Relaxed structures: La(001) on LiYF4(112) (scheelite structure)

The metal film is strained to fit the substrate, and the learned potential PET-MAD placed it. DFT then relaxed the substrate's upper half and the film's two nearest planes, with the rest of the film rigid.

The interface (72 F, 40 La, 18 Li and 18 Y atoms), relaxed in r2SCAN+rVV10:
148
Lattice="-7.2613 0 0 0 -19.3869 0 0 0 29.4859" pbc="T T F"
F -1.198 -18.578 5.5
F -1.198 -12.116 5.5
F -1.198 -5.653 5.5
F -3.721 -14.22 5.834
F -3.721 -7.757 5.834
F -3.721 -1.295 5.834
F -5.635 -18.358 5.938
F -5.635 -11.895 5.938
F -5.635 -5.433 5.938
F -7.106 -14.877 6.214
F -7.106 -8.415 6.214
F -7.106 -1.952 6.214
Li -5.363 -13.695 6.499
Li -5.363 -7.232 6.499
Li -5.363 -0.77 6.499
Y -7.234 -17.142 6.705
Li -3.734 -17.118 6.659
F -2.033 -16.159 6.669
Y -1.832 -13.858 6.69
Y -7.234 -10.68 6.705
Li -3.734 -10.655 6.659
F -2.033 -9.696 6.669
Y -1.832 -7.395 6.69
Y -7.234 -4.217 6.705
Li -3.734 -4.193 6.659
F -2.033 -3.234 6.669
Y -1.832 -0.933 6.69
F -5.236 -16.426 7.533
F -5.236 -9.964 7.533
F -5.236 -3.502 7.533
F -3.098 -18.608 7.56
F -3.098 -12.146 7.56
F -3.098 -5.683 7.56
F -0.351 -18.978 7.891
F -0.351 -12.516 7.891
F -0.351 -6.054 7.891
F -5.026 -13.935 8.483
F -5.026 -7.472 8.483
F -5.026 -1.01 8.483
F -0.229 -16.317 8.804
F -2.23 -14.218 8.842
F -0.229 -9.855 8.804
F -2.23 -7.755 8.842
F -0.229 -3.393 8.804
F -2.23 -1.293 8.842
F -3.422 -16.768 9.544
F -3.422 -10.306 9.544
F -3.422 -3.844 9.544
Y -3.631 -19.044 9.683
Li 0 -19.044 9.683
Y -5.446 -15.813 9.684
Li -1.815 -15.813 9.684
Y -3.631 -12.582 9.683
Li 0 -12.582 9.683
Y -5.446 -9.351 9.684
Li -1.815 -9.351 9.684
Y -3.631 -6.119 9.683
Li 0 -6.119 9.683
Y -5.446 -2.888 9.684
Li -1.815 -2.888 9.684
F -5.657 -11.604 9.811
F -5.661 -18.08 9.93
F -5.669 -5.159 9.955
F -1.6 -18.5 10.463
F -6.838 -14.222 10.502
F -1.634 -12.152 10.549
F -6.823 -1.257 10.511
F -6.81 -7.72 10.551
F -1.634 -5.686 10.572
F -4.05 -1.544 10.811
F -4.032 -14.474 10.858
F -4.025 -7.979 10.857
F -1.476 -15.928 11.53
F -1.437 -9.496 11.547
F -1.354 -3.11 11.495
F -3.865 -18.475 11.835
F -5.929 -16.232 11.835
F -5.903 -3.296 11.832
F -3.864 -11.918 11.853
F -5.861 -9.753 11.868
F -3.845 -5.419 11.863
Li -5.57 -5.028 12.219
Li -5.488 -17.891 12.365
F -7.073 -12.331 12.417
F -7.054 -18.753 12.61
F -7.133 -5.819 12.585
Li -3.567 -1.657 12.567
F -1.965 -0.739 12.578
Y -1.881 -17.835 12.663
Li -3.593 -14.814 12.677
Y -7.223 -14.584 12.71
Li -5.469 -11.416 12.668
Li -3.564 -8.26 12.683
Y -7.212 -8.115 12.737
Y -7.216 -1.635 12.677
Y -1.867 -11.425 12.751
Y -1.913 -4.859 12.798
F -2.024 -13.742 13.022
F -1.997 -7.186 13.017
F -5.173 -14.156 13.425
F -5.154 -7.516 13.42
F -3.496 -16.553 13.518
F -3.316 -3.247 13.479
F -5.169 -1.288 13.463
F -3.327 -9.922 13.581
F -0.495 -9.966 13.837
F -0.635 -16.403 13.902
F -0.586 -3.348 13.907
La -4.441 -2.453 15.618
La -3.985 -17.611 15.848
La -4.911 -6.64 15.777
La -5.124 -13.768 15.861
La -3.874 -10.422 15.975
La -0.61 -17.907 16.069
La -1.45 -13.878 16.139
La -0.274 -10.624 16.187
La -0.845 -2.749 16.328
La -1.119 -6.678 16.363
La -2.82 -4.55 18.549
La -6.119 -0.562 18.509
La -6.279 -16.153 18.622
La -6.298 -4.61 18.626
La -2.649 -0.503 18.611
La -2.673 -16.091 18.688
La -6.321 -8.298 18.694
La -2.709 -8.296 18.691
La -6.409 -12.286 18.827
La -2.807 -12.299 18.852
La -4.51 -18.054 21.133
La -0.879 -18.054 21.133
La -4.51 -14.177 21.133
La -0.879 -14.177 21.133
La -4.51 -10.3 21.133
La -0.879 -10.3 21.133
La -4.51 -6.422 21.133
La -0.879 -6.422 21.133
La -4.51 -2.545 21.133
La -0.879 -2.545 21.133
La -6.325 -16.116 23.748
La -2.694 -16.116 23.748
La -6.325 -12.238 23.748
La -2.694 -12.238 23.748
La -6.325 -8.361 23.748
La -2.694 -8.361 23.748
La -6.325 -4.484 23.748
La -2.694 -4.484 23.748
La -6.325 -0.606 23.748
La -2.694 -0.606 23.748

The substrate's slab alone (72 F, 18 Li and 18 Y atoms), relaxed in r2SCAN+rVV10:
108
Lattice="-7.2613 0 0 0 -19.3869 0 0 0 29.4859" pbc="T T F"
F -1.198 -18.578 5.5
F -1.198 -12.116 5.5
F -1.198 -5.653 5.5
F -3.721 -14.22 5.834
F -3.721 -7.757 5.834
F -3.721 -1.295 5.834
F -5.635 -18.358 5.938
F -5.635 -11.895 5.938
F -5.635 -5.433 5.938
F -7.106 -14.877 6.214
F -7.106 -8.415 6.214
F -7.106 -1.952 6.214
Li -5.363 -13.695 6.499
Li -5.363 -7.232 6.499
Li -5.363 -0.77 6.499
Y -7.234 -17.142 6.705
Li -3.734 -17.118 6.659
F -2.033 -16.159 6.669
Y -1.832 -13.858 6.69
Y -7.234 -10.68 6.705
Li -3.734 -10.655 6.659
F -2.033 -9.696 6.669
Y -1.832 -7.395 6.69
Y -7.234 -4.217 6.705
Li -3.734 -4.193 6.659
F -2.033 -3.234 6.669
Y -1.832 -0.933 6.69
F -5.236 -16.426 7.533
F -5.236 -9.964 7.533
F -5.236 -3.502 7.533
F -3.098 -18.608 7.56
F -3.098 -12.146 7.56
F -3.098 -5.683 7.56
F -0.351 -18.978 7.891
F -0.351 -12.516 7.891
F -0.351 -6.054 7.891
F -5.026 -13.935 8.483
F -5.026 -7.472 8.483
F -5.026 -1.01 8.483
F -0.229 -16.317 8.804
F -2.23 -14.218 8.842
F -0.229 -9.855 8.804
F -2.23 -7.755 8.842
F -0.229 -3.393 8.804
F -2.23 -1.293 8.842
F -3.422 -16.768 9.544
F -3.422 -10.306 9.544
F -3.422 -3.844 9.544
Y -3.631 -19.044 9.683
Li 0 -19.044 9.683
Y -5.446 -15.813 9.684
Li -1.815 -15.813 9.684
Y -3.631 -12.582 9.683
Li 0 -12.582 9.683
Y -5.446 -9.351 9.684
Li -1.815 -9.351 9.684
Y -3.631 -6.119 9.683
Li 0 -6.119 9.683
Y -5.446 -2.888 9.684
Li -1.815 -2.888 9.684
F -5.652 -18.078 9.774
F -5.654 -11.618 9.796
F -5.654 -5.156 9.801
F -6.851 -14.175 10.529
F -6.849 -7.715 10.525
F -6.843 -1.249 10.53
F -1.587 -18.543 10.571
F -1.589 -12.084 10.569
F -1.59 -5.62 10.562
F -4.054 -14.457 10.89
F -4.051 -7.996 10.887
F -4.044 -1.535 10.89
F -1.474 -15.883 11.475
F -1.464 -9.423 11.469
F -1.458 -2.958 11.47
F -3.854 -18.423 11.829
F -5.996 -16.264 11.801
F -3.855 -11.962 11.833
F -5.99 -9.797 11.801
F -3.852 -5.502 11.834
F -5.984 -3.331 11.802
F -7.054 -18.7 12.718
Y -1.85 -17.719 12.659
Y -7.257 -14.546 12.671
F -7.056 -12.243 12.713
Li -5.375 -11.298 12.697
Y -1.855 -11.251 12.661
Y -7.256 -8.085 12.672
F -7.054 -5.784 12.692
Li -5.388 -4.848 12.681
Y -1.849 -4.788 12.656
Y -7.245 -1.619 12.678
Li -5.339 -17.731 12.77
Li -3.72 -14.694 12.875
Li -3.715 -8.223 12.873
Li -3.702 -1.76 12.861
F -1.986 -13.518 13.155
F -1.984 -7.059 13.154
F -1.99 -0.603 13.152
F -3.454 -16.504 13.427
F -3.437 -10.025 13.427
F -3.419 -3.559 13.428
F -5.371 -14.179 13.529
F -5.368 -7.713 13.525
F -5.356 -1.236 13.52
F -0.627 -16.284 13.867
F -0.619 -9.825 13.868
F -0.604 -3.365 13.864

The strained film alone (40 La atoms), relaxed in r2SCAN+rVV10:
40
Lattice="-7.2613 0 0 0 -19.3869 0 0 0 29.4859" pbc="T T F"
La -0.848 -18.14 16.183
La -4.499 -17.959 16.219
La -0.855 -14.272 16.206
La -4.501 -14.136 16.2
La -0.864 -10.392 16.229
La -4.546 -10.176 16.221
La -0.887 -6.523 16.188
La -4.518 -6.366 16.201
La -4.502 -2.457 16.212
La -0.868 -2.643 16.256
La -6.344 -16.109 18.636
La -2.707 -16.104 18.652
La -6.336 -12.246 18.685
La -2.705 -12.23 18.656
La -6.304 -8.346 18.665
La -2.684 -8.342 18.672
La -6.326 -4.509 18.654
La -2.697 -4.516 18.672
La -6.296 -0.585 18.682
La -2.706 -0.588 18.675
La -4.51 -18.054 21.133
La -0.879 -18.054 21.133
La -4.51 -14.177 21.133
La -0.879 -14.177 21.133
La -4.51 -10.3 21.133
La -0.879 -10.3 21.133
La -4.51 -6.422 21.133
La -0.879 -6.422 21.133
La -4.51 -2.545 21.133
La -0.879 -2.545 21.133
La -6.325 -16.116 23.748
La -2.694 -16.116 23.748
La -6.325 -12.238 23.748
La -2.694 -12.238 23.748
La -6.325 -8.361 23.748
La -2.694 -8.361 23.748
La -6.325 -4.484 23.748
La -2.694 -4.484 23.748
La -6.325 -0.606 23.748
La -2.694 -0.606 23.748

The substrate's slab alone (72 F, 18 Li and 18 Y atoms), relaxed in r2SCAN+rVV10:
108
Lattice="-7.2613 0 0 0 -19.3869 0 0 0 29.4859" pbc="T T F"
F -1.198 -18.578 5.5
F -1.198 -12.116 5.5
F -1.198 -5.653 5.5
F -3.721 -14.22 5.834
F -3.721 -7.757 5.834
F -3.721 -1.295 5.834
F -5.635 -18.358 5.938
F -5.635 -11.895 5.938
F -5.635 -5.433 5.938
F -7.106 -14.877 6.214
F -7.106 -8.415 6.214
F -7.106 -1.952 6.214
Li -5.363 -13.695 6.499
Li -5.363 -7.232 6.499
Li -5.363 -0.77 6.499
Y -7.234 -17.142 6.705
Li -3.734 -17.118 6.659
F -2.033 -16.159 6.669
Y -1.832 -13.858 6.69
Y -7.234 -10.68 6.705
Li -3.734 -10.655 6.659
F -2.033 -9.696 6.669
Y -1.832 -7.395 6.69
Y -7.234 -4.217 6.705
Li -3.734 -4.193 6.659
F -2.033 -3.234 6.669
Y -1.832 -0.933 6.69
F -5.236 -16.426 7.533
F -5.236 -9.964 7.533
F -5.236 -3.502 7.533
F -3.098 -18.608 7.56
F -3.098 -12.146 7.56
F -3.098 -5.683 7.56
F -0.351 -18.978 7.891
F -0.351 -12.516 7.891
F -0.351 -6.054 7.891
F -5.026 -13.935 8.483
F -5.026 -7.472 8.483
F -5.026 -1.01 8.483
F -0.229 -16.317 8.804
F -2.23 -14.218 8.842
F -0.229 -9.855 8.804
F -2.23 -7.755 8.842
F -0.229 -3.393 8.804
F -2.23 -1.293 8.842
F -3.422 -16.768 9.544
F -3.422 -10.306 9.544
F -3.422 -3.844 9.544
Y -3.631 -19.044 9.683
Li 0 -19.044 9.683
Y -5.446 -15.813 9.683
Li -1.815 -15.813 9.683
Y -3.631 -12.582 9.683
Li 0 -12.582 9.683
Y -5.446 -9.351 9.683
Li -1.815 -9.351 9.683
Y -3.631 -6.119 9.683
Li 0 -6.119 9.683
Y -5.446 -2.888 9.683
Li -1.815 -2.888 9.683
F -5.655 -18.089 9.822
F -5.655 -11.627 9.822
F -5.655 -5.164 9.822
F -6.85 -14.179 10.524
F -6.85 -7.717 10.524
F -6.85 -1.254 10.524
F -1.588 -18.542 10.564
F -1.588 -12.08 10.564
F -1.588 -5.618 10.564
F -4.053 -14.461 10.885
F -4.053 -7.998 10.885
F -4.053 -1.536 10.885
F -1.47 -15.882 11.475
F -1.47 -9.419 11.475
F -1.47 -2.957 11.475
F -3.844 -18.433 11.833
F -5.983 -16.251 11.805
F -3.844 -11.97 11.833
F -5.983 -9.789 11.805
F -3.844 -5.508 11.833
F -5.983 -3.327 11.805
F -7.048 -18.701 12.698
Li -5.346 -17.74 12.708
Y -1.847 -17.718 12.662
Y -7.251 -14.54 12.675
F -7.048 -12.238 12.698
Li -5.346 -11.278 12.708
Y -1.847 -11.256 12.662
Y -7.251 -8.078 12.675
F -7.048 -5.776 12.698
Li -5.346 -4.816 12.708
Y -1.847 -4.794 12.662
Y -7.251 -1.615 12.675
Li -3.722 -14.703 12.865
Li -3.722 -8.241 12.865
Li -3.722 -1.779 12.865
F -1.977 -13.521 13.152
F -1.977 -7.059 13.152
F -1.977 -0.597 13.152
F -3.449 -16.505 13.43
F -3.449 -10.043 13.43
F -3.449 -3.58 13.43
F -5.363 -14.181 13.534
F -5.363 -7.718 13.534
F -5.363 -1.256 13.534
F -0.623 -16.281 13.866
F -0.623 -9.819 13.866
F -0.623 -3.357 13.866

The strained film alone (40 La atoms), relaxed in r2SCAN+rVV10:
40
Lattice="-7.2613 0 0 0 -19.3869 0 0 0 29.4859" pbc="T T F"
La -4.411 -18.1 16.361
La -0.78 -18.1 16.361
La -4.411 -14.223 16.361
La -0.78 -14.223 16.361
La -4.411 -10.345 16.361
La -0.78 -10.345 16.361
La -4.411 -6.468 16.361
La -0.78 -6.468 16.361
La -4.41 -2.59 16.361
La -0.78 -2.591 16.361
La -6.225 -16.16 18.801
La -2.594 -16.16 18.801
La -6.225 -12.282 18.801
La -2.594 -12.283 18.801
La -6.225 -8.405 18.801
La -2.594 -8.405 18.801
La -6.225 -4.528 18.8
La -2.594 -4.527 18.801
La -6.225 -0.651 18.801
La -2.594 -0.65 18.801
La -4.41 -18.099 21.33
La -0.78 -18.099 21.33
La -4.41 -14.222 21.33
La -0.78 -14.222 21.33
La -4.41 -10.345 21.33
La -0.78 -10.345 21.33
La -4.41 -6.467 21.33
La -0.78 -6.467 21.33
La -4.41 -2.59 21.33
La -0.78 -2.59 21.33
La -6.226 -16.161 23.946
La -2.595 -16.161 23.946
La -6.226 -12.283 23.946
La -2.595 -12.283 23.946
La -6.226 -8.406 23.946
La -2.595 -8.406 23.946
La -6.226 -4.529 23.946
La -2.595 -4.529 23.946
La -6.226 -0.651 23.946
La -2.595 -0.651 23.946
